Relaxed structures: amorphous Al84Hf11Ba5 oxynitride with 13% N

A learned potential made each cell by melting and quenching, and DFT then relaxed it at 0 K.

A cell of the glass, with its volume free (Al34Ba2Hf5N8O51), relaxed in r2SCAN+rVV10:
100
Lattice="10.5765 0 0 0 10.5765 0 0 0 10.5765" pbc="T T T"
O 1.767 3.717 0.058
O 3.957 4.8 0.271
O 1.075 9.746 0.334
O 4.342 1.929 0.488
O 6.685 4.428 0.733
Al 4.986 8.567 0.802
O 0.525 1.616 0.944
Al 0.108 3.368 0.908
O 9.112 9.789 0.889
Al 3.253 3.299 0.991
O 8.849 6.005 1.148
Al 1.791 8.308 1.115
Al 7.486 2.916 1.239
O 5.934 7.155 1.164
N 6.168 10.043 1.154
Al 7.1 5.979 1.643
Al 0.062 0.055 1.733
Al 5.244 0.946 1.666
O 3.42 8.659 1.857
O 9.051 3.158 1.989
O 0.573 4.661 2.117
Al 10.186 6.109 2.317
O 0.508 7.733 2.297
O 6.428 2.071 2.422
Hf 7.856 9.883 2.555
N 2.994 3.298 2.762
O 1.422 10.295 2.933
O 4.181 0.53 3.005
N 9.493 0.484 3.15
Al 3.077 9.696 3.305
O 6.954 5.915 3.392
Al 9.288 2.291 3.453
Al 1.44 3.849 3.477
Al 3.659 2.044 3.84
Ba 4.277 5.797 3.923
Al 10.194 8.151 3.876
N 8.363 8.553 4.049
O 6.845 0.108 4.148
O 0.336 2.583 4.098
N 9.791 6.353 4.083
Al 6.482 1.85 4.313
Al 8.012 6.72 4.527
O 8.038 2.649 4.573
Hf 0.51 0.567 4.719
O 5.012 2.761 4.723
O 3.078 8.557 4.663
O 1.693 4.925 4.794
O 2.594 1.114 4.876
O 0.481 9.071 5.095
Al 8.012 9.924 5.345
Al 0.242 5.678 5.413
Al 1.875 8.296 5.908
N 9.222 0.589 6.026
O 6.494 1.457 6.278
O 4.54 5.049 6.31
O 7.669 6.548 6.28
Al 8.104 2.269 6.353
O 9.818 4.682 6.377
Al 5.228 3.429 6.526
O 6.964 3.872 6.534
O 0.972 6.867 6.489
Al 2.938 0.93 6.601
O 7.073 9.278 6.715
O 1.184 0.644 6.771
O 3.689 2.487 7.1
Al 8.261 4.872 7.14
Al 6.037 0.05 7.183
O 5.001 7.719 7.333
N 4.248 10.551 7.355
Al 10.224 0.042 7.475
Ba 1.184 3.526 7.613
O 2.368 8.58 7.599
Al 4.412 6.064 7.687
O 8.795 2.901 7.837
Hf 7.014 7.504 7.974
Al 3.981 8.946 8.143
O 10.297 8.936 8.053
O 2.86 5.804 8.424
O 8.301 5.892 8.635
Hf 0.991 7.33 8.565
O 5.3 3.378 8.792
O 6.202 0.565 8.874
Hf 4.38 1.6 8.942
O 5.752 6.027 8.888
N 9.97 0.665 9.177
O 2.408 1.311 9.176
O 0.539 5.453 9.199
Al 8.98 2.218 9.404
O 7.735 8.971 9.352
O 4.37 8.907 9.805
Al 9.522 9.174 9.754
Al 1.036 0.739 10.02
Al 5.504 4.673 9.973
Al 9.476 5.721 9.954
O 10.049 7.494 10
Al 2.348 5.369 10.075
O 9.544 3.754 10.181
Al 7.133 10.485 10.202
O 2.067 7.068 10.526
O 7.726 1.669 10.574

A cell of the glass, with its volume free (Al35Ba2Hf4N7O52), relaxed in r2SCAN+rVV10:
100
Lattice="10.5098 0 0 0 10.5098 0 0 0 10.5098" pbc="T T T"
O 3.329 7.022 -0.001
Al 6.952 1.588 0.15
N 4.921 4.799 0.183
O 3.16 9.901 0.19
O 1.189 8.347 0.282
Al 10.335 7.291 0.354
O 5.191 1.707 0.725
O 5.736 9.278 0.792
O 7.965 0.305 0.85
O 2.227 4.347 1.059
O 9.568 4.107 1.189
Al 5.198 3.418 1.315
O 6.969 3.122 1.354
Hf 4.831 7.392 1.406
Hf 7.924 8.847 1.53
Al 2.095 9.226 1.517
Al 1.624 1.586 1.662
Hf 4.678 0.116 1.914
Al 0.743 4.318 1.86
O 9.507 7.265 1.895
O 0.922 10.479 2.018
Al 8.246 3.69 2.332
O 3.143 1.286 2.419
O 6.682 7.548 2.46
N 3.52 8.799 2.625
O 0.729 2.715 2.668
O 4.701 3.709 2.973
O 4.581 6.296 3.028
O 0.66 5.487 3.13
N 8.845 9.565 3.138
O 6.133 0.187 3.206
O 8.636 2.145 3.243
Al 10.363 7.008 3.374
Al 0.037 9.937 3.427
Al 7.821 0.53 3.491
O 0.96 8.412 3.618
N 7.628 4.782 3.706
Al 10.189 2.406 4.026
Al 6.062 3.766 4.096
Al 3.753 5.109 4.094
Hf 6.363 6.601 4.208
Al 2.696 8.166 4.201
O 0.158 0.801 4.624
O 2.425 4.042 4.562
O 2.592 6.51 4.712
O 5.976 2.263 4.875
Ba 3.266 1.784 4.95
Al 1.238 5.297 4.976
O 10.078 6.44 5.046
O 10.05 3.707 5.218
N 5.285 5.055 5.193
O 7.964 0.354 5.307
Al 8.586 5.033 5.343
N 7.726 6.789 5.781
O 5.309 8.016 5.803
O 2.723 9.106 5.844
Al 6.507 1.044 5.916
Al 9.589 0.301 6.02
Al 9.344 7.563 6.294
N 10.183 9.186 6.505
O 5.024 0.291 6.638
O 7.68 4.106 6.666
O 0.972 5.057 6.732
Al 4.319 9.16 6.696
Al 5.863 4.416 6.781
Al 0.327 3.344 6.942
Al 6.391 7.238 6.959
O 9.643 1.738 7.066
O 1.847 2.51 7.106
Al 1.368 8.919 7.109
O 6.924 1.776 7.428
O 4.77 3.214 7.456
Al 8.318 2.807 7.799
O 5.832 5.817 7.895
O 9.637 6.79 7.861
Al 3.085 3.243 8.1
O 1.757 7.47 8.124
Al 5.302 1.429 8.154
O 7.138 8.296 8.174
Al 0.87 5.887 8.287
O 9.843 3.841 8.352
O 4.321 8.768 8.452
O 1.85 9.944 8.487
O 2.472 4.743 8.834
O 3.689 1.702 8.894
Al 8.327 7.175 8.98
O 6.162 0.336 9.303
Al 2.676 8.365 9.445
Al 5.871 9.044 9.439
Ba 9.792 0.284 9.492
Al 2.546 0.636 9.574
O 8.08 2.643 9.601
O 7.897 5.548 9.663
Al 6.098 5.644 9.659
Al 9.217 4.358 9.936
O 0.098 5.791 9.995
O 6.096 7.317 10.189
O 8.959 8.267 10.215
O 1.369 1.568 10.446
Al 3.163 5.204 10.402

A cell of the glass, with its volume free (Al34Ba2Hf5N8O51), relaxed in r2SCAN+rVV10:
100
Lattice="10.5218 0 0 0 10.5218 0 0 0 10.5218" pbc="T T T"
O 8.09 6.331 0.128
O 3.268 3.752 0.214
N 7.512 1.662 0.586
O 10.21 1.676 0.734
Al 4.666 4.821 0.743
O 6.32 4.104 0.755
Ba 10.169 7.839 0.766
Hf 6.635 10.288 0.818
Al 1.21 0.759 0.906
Al 7.614 5.166 1.296
O 5.078 6.528 1.344
N 2.647 1.673 1.571
O 8.97 4.09 1.672
O 0.628 9.916 1.796
O 1.298 4.751 1.912
Al 2.628 3.509 1.973
Hf 8.492 2.106 2.339
O 6.661 8.757 2.252
O 2.267 7.744 2.436
O 4.084 4.421 2.48
O 6.17 0.737 2.651
Al 5.953 7.151 2.698
O 7.286 5.969 2.825
Al 10.246 4.529 2.868
Al 1.628 6.251 2.998
Al 3.071 1.27 3.338
O 3.897 10.189 3.349
O 8.984 0.398 3.363
N 10.332 6.298 3.361
Al 5.646 9.681 3.422
Al 0.133 10.28 3.399
Al 3.229 8.554 3.615
O 2.326 3.099 3.737
O 4.917 8.016 3.821
N 10.098 2.989 3.864
O 7.363 2.699 4.024
O 1.476 0.688 4.117
O 4.44 2.202 4.246
Al 6.06 1.555 4.393
O 2.693 5.951 4.395
Hf 4.019 4.263 4.597
Al 7.298 5.566 4.555
O 5.595 5.473 4.7
Al 9.851 7.287 4.813
N 10.151 9.166 4.842
O 6.668 10.298 4.806
O 7.982 7.155 5.104
Al 8.548 10.214 5.079
Al 8.792 2.926 5.163
Hf 1.136 2.529 5.303
O 2.579 8.816 5.279
O 8.324 4.617 5.599
Al 1.071 9.627 5.918
O 8.578 1.27 5.972
Al 1.993 5.877 6.02
O 2.298 4.115 6.069
O 5.688 1.419 6.34
N 0.244 6.452 6.272
Al 6.983 7.774 6.412
O 5.427 8.641 6.413
O 1.277 0.777 6.592
Al 3.674 8.482 6.631
N 10.189 3.159 6.673
Al 9.722 4.925 6.713
O 7.913 9.308 6.665
Al 6.26 10.298 6.652
O 4.908 4.068 6.831
O 3.14 6.831 7.089
Al 9.311 1.802 7.526
Al 4.794 2.441 7.484
O 1.13 8.948 7.576
O 6.737 6.61 7.668
O 3.716 9.888 7.749
Al 0.209 7.386 7.95
Al 2.175 0.292 8.054
O 3.213 1.875 8.122
Al 5.61 5.156 8.064
O 9.54 5.42 8.354
O 6.501 10.244 8.413
O 9.491 0.314 8.45
O 9.085 7.868 8.582
Al 8.285 9.486 8.579
O 7.064 4.545 8.84
Al 8.044 6.127 8.906
Al 3.016 6.726 8.897
O 8.629 2.534 9.008
Al 4.917 9.546 9.138
O 5.424 2.486 9.158
O 1.293 6.605 9.189
N 4.501 5.714 9.442
O 3.733 8.2 9.589
O 1.866 0.622 9.773
Al 6.989 3.044 9.846
Ba 0.486 3.982 9.781
Al 8.976 1.073 10.095
O 6.158 8.557 10.1
Hf 3.659 1.819 10.165
Al 5.077 7.245 10.295
O 8.453 9.842 10.418
O 4.787 0.182 10.51

A cell of the glass, with its volume free (Al36Ba2Hf4N8O52), relaxed in r2SCAN+rVV10:
102
Lattice="10.4991 0 0 0 10.4991 0 0 0 10.4991" pbc="T T T"
O 9.55 5.976 0.106
O 9.336 3.024 0.302
Al 5.84 0.697 0.448
O 5.38 9.529 0.365
O 4.249 1.504 0.473
Al 4.396 3.328 0.499
O 3.512 7.733 0.635
Al 0.053 4.447 0.66
O 4.244 5.235 0.809
O 2.172 10.169 0.758
O 9.445 10.2 0.89
O 6.188 3.563 1.054
O 7.262 6.209 1.301
O 1.729 4.882 1.377
Al 2.817 6.283 1.54
Al 5.856 5.227 1.656
Hf 0.275 0.771 1.788
Al 8.974 6.168 1.781
O 1.525 7.575 1.938
O 6.33 1.101 2.23
O 3.746 3.128 2.249
Hf 2.967 9.107 2.163
Ba 7.25 8.964 2.345
O 0.78 2.701 2.396
O 9.79 4.752 2.353
O 9.33 7.646 2.558
Al 2.158 3.715 2.704
O 9.125 1.553 2.88
Al 4.73 1.792 2.859
O 3.882 0.287 3.14
Al 0.378 8.07 3.191
N 1.088 9.794 3.246
O 3.264 6.381 3.273
Al 9.795 3.225 3.36
O 5.729 5.597 3.378
Al 7.455 1.923 3.546
O 4.689 8.514 3.625
O 7.996 3.633 3.687
O 5.721 2.477 4.218
Al 4.704 6.857 4.283
O 2.091 4.383 4.354
O 2.092 1.711 4.536
O 0.706 7.029 4.553
Al 4.322 9.912 4.625
Al 1.5 0.145 4.848
Hf 7.157 5.046 4.783
Al 2.21 6.1 4.781
O 7.58 8.97 4.973
O 10.347 3.058 5.11
O 7.996 1.324 5.235
O 8.678 6.221 5.178
Al 1.893 3.075 5.542
O 6.099 6.861 5.5
O 5.495 0.253 5.586
O 3.552 6.885 5.708
O 2.934 9.889 5.663
Al 5.26 2.015 5.864
Al 7.212 10.365 5.868
O 0.115 0.282 6.028
Al 9.584 1.776 6.064
Al 10.285 6.519 6.077
Al 7.911 7.65 6.066
O 3.793 2.839 6.23
O 1.467 5.93 6.538
O 7.171 4.275 6.556
O 9.572 8.061 6.656
Al 5.467 7.076 7.208
O 1.669 3.316 7.316
Al 10.497 9.458 7.275
O 6.08 2.247 7.419
Al 2.658 7.206 7.361
O 9.851 5.348 7.499
Al 3.048 9.739 7.514
O 7.541 10.317 7.541
O 4.959 5.457 7.638
Al 8.567 4.158 7.718
O 7.22 7.176 7.673
N 1.573 8.648 7.667
N 9.155 2.374 7.818
Al 3.265 2.581 7.923
Al 5.874 3.968 8.031
Al 1.134 4.886 8.024
N 4.265 8.29 8.003
Al 7.486 1.435 8.152
N 3.111 0.827 8.381
O 2.489 6.007 8.796
O 9.91 10.17 8.763
N 7.373 4.362 9.147
N 4.249 3.6 9.177
Al 4.14 5.46 9.298
Al 10.351 2.448 9.353
O 0.631 4.066 9.498
Hf 7.606 6.548 9.612
O 5.568 6.702 9.778
Al 8.537 10.112 9.841
Al 4.701 8.265 9.86
N 7.312 1.216 9.976
Al 2.677 0.907 10.112
Ba 0.559 8.135 10.072
O 8.035 8.426 10.067
O 1.038 1.6 10.376
Al 7.599 3.063 10.483

A cell of the glass, with its volume free (Al34Ba2Hf5N8O51), relaxed in r2SCAN+rVV10:
100
Lattice="10.5034 0 0 0 10.5034 0 0 0 10.5034" pbc="T T T"
O 5.795 6.308 0.049
Al 4.288 4.97 0.163
Hf 5.544 0.777 0.306
O 8.503 6.069 0.29
Al 9.511 7.542 0.26
O 10.232 1.2 0.549
Al 2.085 7.125 0.624
O 5.548 9.36 0.628
Al 2.258 10.231 0.584
Al 8.93 0.047 0.73
O 3.019 8.622 0.808
O 7.501 1.059 0.957
N 2.999 3.5 1.091
Hf 1.16 4.201 1.557
O 5.24 4.565 1.666
O 9.229 3.97 1.827
Al 4.484 8.609 1.805
Al 6.064 6.058 1.879
O 5.357 1.845 1.987
O 1.945 6.008 1.954
O 9.65 7.447 2.017
Al 9.023 5.733 2.141
O 1.661 0.1 2.161
Al 0.167 1.13 2.283
O 9.495 10.053 2.345
Al 4.306 3.272 2.39
O 4.854 7.112 2.628
Al 7.134 1.783 2.659
N 0.849 2.654 3.052
N 7.463 6.044 3.058
O 1.4 8.18 3.128
O 4.142 9.686 3.137
O 8.93 1.72 3.203
Al 10.185 8.657 3.248
O 10.499 5.284 3.336
Al 9.728 3.433 3.52
Al 1.35 6.455 3.644
O 6.908 0.251 3.7
Al 2.206 9.738 3.75
O 6.706 3.152 3.753
Al 8.705 0.081 4.104
N 3.781 3.272 4.123
Al 2.163 2.434 4.294
Al 7.502 7.403 4.344
O 8.679 8.691 4.329
Al 5.501 9.818 4.271
Al 7.278 4.779 4.526
O 2.897 6.221 4.471
O 0.328 9.946 4.477
O 2.61 0.784 4.63
Al 4.68 6.74 4.615
O 5.921 8.15 4.736
O 5.566 5.222 4.929
O 8.803 3.748 5.027
Hf 5.425 2.434 5.217
O 2.915 8.901 5.339
O 0.681 6.959 5.418
O 5.049 0.366 5.639
O 8.021 6.251 5.583
O 9.099 0.742 5.744
O 1.693 3.288 5.752
Hf 3.42 4.565 5.971
Al 2.383 7.359 6.067
Al 3.19 10.485 6.097
Al 10.473 10.205 6.229
Al 8.672 2.419 6.296
O 4.04 6.636 6.438
Hf 9.582 6.862 6.67
N 6.913 2.214 6.774
N 4.518 3.2 6.843
O 1.524 0.194 6.948
O 9.984 2.737 7.433
Al 1.124 3.326 7.406
Al 5.921 0.682 7.46
N 9.837 8.892 7.471
O 2.103 4.832 7.644
O 3.934 0.073 7.765
O 1.982 7.675 7.765
O 6.777 9.761 7.948
O 10.21 5.683 7.996
Al 5.807 3.267 8.174
O 7.748 7.237 8.403
Al 8.205 8.93 8.421
Al 2.369 0.601 8.468
O 2.013 2.307 8.648
Ba 4.68 7.933 8.555
Al 0.799 8.593 8.657
O 6.972 4.467 8.751
Al 1.288 5.798 8.95
O 5.882 1.585 9.046
O 4.51 3.694 9.471
Al 7.252 5.979 9.521
O 1.486 9.995 9.516
Ba 9.021 3.215 9.774
Al 3.101 2.742 9.97
O 3.068 6.129 10.019
N 0.641 7.371 10.033
O 0.782 4.464 10.14
O 8.762 9.126 10.187
O 3.42 0.932 10.377

A cell of the glass, with its volume free (Al35Ba2Hf4N7O52), relaxed in r2SCAN+rVV10:
100
Lattice="10.5188 0 0 0 10.5188 0 0 0 10.5188" pbc="T T T"
O 7.309 1.97 0.006
Al 9.837 9.772 0.143
O 10.327 2.266 0.201
O 10.207 5.421 0.151
O 3.809 9.789 0.169
Al 1.41 1.248 0.26
Al 8.283 5.04 0.327
O 1.81 7.641 0.358
O 4.975 6.944 0.697
O 9.73 8.119 0.657
O 4.93 2.793 1.05
O 9.204 0.141 1.488
O 8.07 6.324 1.474
O 7.393 4.044 1.559
O 6.283 0.4 1.705
Al 6.715 2.365 1.681
O 1.126 1.061 1.993
Al 9.94 1.72 1.988
Hf 4.478 10.085 2.022
Al 1.791 7.656 2.167
Al 9.04 7.523 2.338
Al 4.718 6.97 2.38
Al 4.207 2.615 2.646
Al 7.78 10.517 2.647
O 8.289 1.882 2.828
O 3.011 3.787 2.904
Al 7.393 5.296 2.865
O 7.913 8.782 2.859
O 2.327 9.202 2.858
O 3.57 1.028 2.97
O 10.426 3.147 3.025
O 3.075 6.81 3.046
O 0.248 7.211 2.984
N 4.993 8.6 3.249
O 5.836 2.566 3.348
O 5.827 5.999 3.315
Al 1.484 3.632 3.711
Hf 1.622 0.382 3.885
O 8.224 6.645 3.878
O 10.155 0.204 4.288
Al 9.136 2.891 4.262
O 8.015 4.26 4.291
O 7.06 0.103 4.356
Al 3.37 8.407 4.421
Hf 6.661 7.964 4.485
O 1.407 5.04 4.685
Al 0.655 6.598 4.675
Al 6.547 1.787 4.793
O 1.765 2.21 4.796
Ba 4.212 4.914 5.099
O 2.96 10.031 5.222
Al 8.36 5.637 5.414
O 1.835 7.732 5.404
Al 8.768 10.399 5.403
O 8.256 1.79 5.556
O 4.649 7.827 5.667
O 10.062 3.352 5.789
O 7.961 8.809 5.811
O 5.65 2.673 5.965
O 6.796 6.294 6.019
N 9.866 6.59 5.963
Hf 1.274 2.676 6.767
O 9.838 9.809 6.886
Al 8.759 2.885 6.97
Al 9.204 8.102 7.045
Al 3.062 10.298 6.967
N 3.144 3.356 7.15
O 8.436 4.775 7.235
Al 1.672 7.579 7.211
O 1.599 0.734 7.279
Al 4.621 2.306 7.294
O 2.928 6.235 7.319
Al 4.18 7.522 7.321
O 4.517 0.569 7.459
Al 10.162 5.638 7.521
Al 7.062 6.191 7.804
O 10.063 1.977 8.047
N 2.94 8.748 8.005
O 7.591 2.178 8.088
Al 0.088 0.205 8.187
N 0.824 4.384 8.239
Al 2.645 4.739 8.201
O 5.413 6.865 8.345
N 0.248 7.288 8.328
O 8.084 7.488 8.275
O 5.194 2.765 8.934
Ba 6.236 10.183 9.214
O 8.974 0.03 9.323
Al 6.856 3.242 9.293
Al 8.817 1.814 9.515
O 6.698 5.089 9.519
O 8.749 3.761 9.639
O 3.723 4.868 9.663
Al 0.03 3.885 9.807
Al 2.451 9.063 9.823
Al 5.112 5.973 9.855
N 0.969 10.23 9.855
O 2.422 2.473 10.178
Al 3.984 3.153 10.159
Al 0.222 7.055 10.154
